Relaxed structures: Pm-3m YMg(110) on Pnma YAlO3(001)

2 cells of YMg(110) on 1 of YAlO3(001), with [1-10] along [100]; the film is strained by −1.3% and −3.2% in the plane and +1.4% along its normal. The learned potential PET-MAD placed the film on the substrate, for up to three pairs of terminations. DFT then relaxed up to 6 Å on each side of the interface, with the rest of the substrate held and the rest of the film rigid, and the same atoms of each slab alone.

The interface (14 Al, 10 Mg, 42 O and 24 Y atoms), relaxed in r2SCAN+rVV10:
90
Lattice="5.3082 0 0 0 7.3587 0 0 0 43.2" pbc="T T F"
O 1.717 0.129 6.644
O 1.718 3.551 6.642
O 0.017 5.519 7.183
Y 2.428 5.521 7.45
Y 2.765 1.843 7.479
Al 0.158 3.725 7.606
Al 0.158 7.313 7.607
O 5.098 1.84 7.676
O 3.788 3.954 8.568
O 3.788 7.083 8.57
O 1.081 3.957 9.16
O 1.083 7.078 9.158
O 2.512 1.839 9.691
Y 5.016 5.519 10.037
Al 2.664 0.001 10.123
Al 2.664 3.677 10.123
Y 0.253 1.84 10.177
O 2.791 5.518 10.549
O 4.205 0.337 11.195
O 4.205 3.342 11.195
O 1.565 0.328 11.666
O 1.565 3.351 11.666
O 0.111 5.519 12.281
Y 2.93 1.84 12.649
Al 0 0 12.71
Al 0 3.679 12.71
Y 2.378 5.519 12.771
O 5.197 1.84 13.139
O 3.752 4.001 13.776
O 3.752 7.037 13.776
O 1.098 4.001 14.228
O 1.098 7.037 14.228
O 2.543 1.84 14.865
Y 5.032 5.519 15.233
Al 2.654 0 15.294
Al 2.654 3.679 15.294
Y 0.276 1.84 15.355
O 2.765 5.519 15.723
O 4.21 0.322 16.36
O 4.21 3.357 16.36
O 1.556 0.322 16.812
O 1.556 3.357 16.812
O 0.111 5.519 17.449
Y 2.93 1.84 17.817
Al 0 0 17.878
Al 0 3.679 17.878
Y 2.378 5.519 17.939
O 5.197 1.84 18.307
O 3.749 4.001 18.936
O 3.749 7.037 18.936
O 1.092 3.997 19.401
O 1.092 7.041 19.401
O 2.545 1.84 20.034
Y 5.032 5.519 20.412
Al 2.656 0.001 20.461
Y 0.261 1.84 20.527
Al 2.657 3.679 20.461
O 2.751 5.519 20.875
O 4.219 0.264 21.511
O 4.219 3.415 21.511
O 1.564 0.322 21.99
O 1.564 3.357 21.99
O 0.157 5.519 22.708
Al 0.003 0.016 23.018
Al 0.003 3.663 23.018
Y 2.834 1.84 23.099
Y 2.481 5.519 23.125
O 5.136 1.84 23.374
O 3.846 3.956 24.192
O 3.846 7.082 24.192
Y 5.058 5.519 25.49
Y 5.218 1.84 25.634
Mg 2.435 3.692 25.779
Mg 2.435 7.346 25.779
Mg 5.109 3.709 28.371
Mg 5.109 7.329 28.371
Y 2.46 1.84 28.462
Y 2.438 5.519 28.474
Mg 2.441 0 31.183
Y 5.095 1.84 31.183
Mg 2.441 3.679 31.183
Y 5.095 5.519 31.183
Mg 5.101 0 33.839
Mg 5.101 3.679 33.839
Y 2.444 1.84 33.942
Y 2.444 5.519 33.942
Y 5.097 1.841 36.485
Y 5.097 5.521 36.485
Mg 2.442 0.002 36.658
Mg 2.442 3.681 36.658

The strained slab of Pm-3m YMg(110) alone (10 Mg and 10 Y atoms), relaxed in r2SCAN+rVV10:
20
Lattice="5.3082 0 0 0 7.3587 0 0 0 24" pbc="T T F"
Mg 2.408 3.679 6.381
Mg 2.408 7.358 6.381
Y 5.062 1.839 6.752
Y 5.062 5.518 6.752
Y 2.408 1.839 9.165
Y 2.408 5.518 9.165
Mg 5.062 3.678 9.379
Mg 5.062 7.358 9.379
Y 5.06 1.839 12.003
Mg 2.406 3.678 12.003
Y 5.06 5.518 12.003
Mg 2.406 7.358 12.003
Mg 5.066 3.679 14.659
Mg 5.066 7.358 14.659
Y 2.408 1.839 14.761
Y 2.408 5.518 14.761
Y 5.062 1.84 17.305
Y 5.062 5.52 17.305
Mg 2.407 0.001 17.478
Mg 2.407 3.68 17.478

The interface (14 Al, 10 Mg, 42 O and 24 Y atoms), relaxed in r2SCAN+rVV10:
90
Lattice="5.3082 0 0 0 7.3587 0 0 0 43.2" pbc="T T F"
O 3.392 0.106 6.534
O 1.704 3.605 6.623
O 0.145 5.619 7.135
Y 2.761 1.975 7.52
Y 2.457 5.644 7.462
Al 0.192 3.791 7.606
Al 4.95 7.308 7.563
O 5.194 1.831 7.728
O 3.8 3.99 8.492
O 3.868 6.945 8.917
O 1.193 7.127 8.948
O 1.087 3.94 9.188
O 2.57 1.857 9.749
Y 5.096 5.529 10.124
Y 0.251 1.824 10.176
Al 2.662 3.687 10.19
Al 2.661 7.352 10.195
O 2.75 5.495 10.638
O 4.232 3.365 11.217
O 4.185 0.361 11.315
O 1.52 0.319 11.66
O 1.568 3.343 11.724
O 0.111 5.519 12.342
Y 2.93 1.84 12.71
Al 0 0 12.771
Al 0 3.679 12.771
Y 2.378 5.519 12.832
O 5.197 1.84 13.201
O 3.752 4.001 13.838
O 3.752 7.037 13.838
O 1.098 4.001 14.289
O 1.098 7.037 14.289
O 2.543 1.84 14.926
Y 5.032 5.519 15.294
Al 2.654 0 15.355
Y 0.276 1.84 15.416
Al 2.654 3.679 15.355
O 2.765 5.519 15.785
O 4.21 0.322 16.422
O 4.21 3.357 16.422
O 1.556 0.322 16.873
O 1.556 3.357 16.873
O 0.111 5.519 17.51
Al 0 0 17.939
Y 2.93 1.84 17.878
Al 0 3.679 17.939
Y 2.378 5.519 18
O 5.197 1.84 18.369
O 3.75 4.003 19
O 3.752 7.036 19.008
O 1.095 3.999 19.457
O 1.094 7.037 19.464
O 2.547 1.839 20.095
Al 2.655 3.685 20.518
Y 5.029 5.514 20.469
Al 2.656 7.353 20.53
Y 0.272 1.838 20.585
O 2.763 5.515 20.955
O 4.216 0.281 21.599
O 4.21 3.381 21.577
O 1.587 0.325 22.046
O 1.556 3.371 22.034
O 0.121 5.522 22.72
Al 0.049 0.008 23.06
Y 2.903 1.891 23.095
Al 0.016 3.668 23.083
Y 2.448 5.522 23.218
O 5.178 1.828 23.436
O 3.863 3.955 24.226
O 1.016 7.106 24.612
Y 5.155 5.445 25.596
Y 0.01 1.676 25.676
Mg 2.53 3.62 25.858
Mg 2.605 7.314 25.898
Mg 5.308 3.633 28.448
Y 2.659 1.786 28.549
Mg 0.003 7.274 28.483
Y 2.647 5.467 28.573
Y 5.288 1.776 31.28
Mg 2.634 3.616 31.28
Y 5.288 5.455 31.28
Mg 2.634 7.295 31.28
Mg 5.294 3.616 33.936
Mg 5.294 7.295 33.936
Y 2.637 1.776 34.039
Y 2.637 5.455 34.039
Y 5.29 1.778 36.582
Y 5.29 5.457 36.582
Mg 2.635 3.618 36.755
Mg 2.635 7.297 36.755
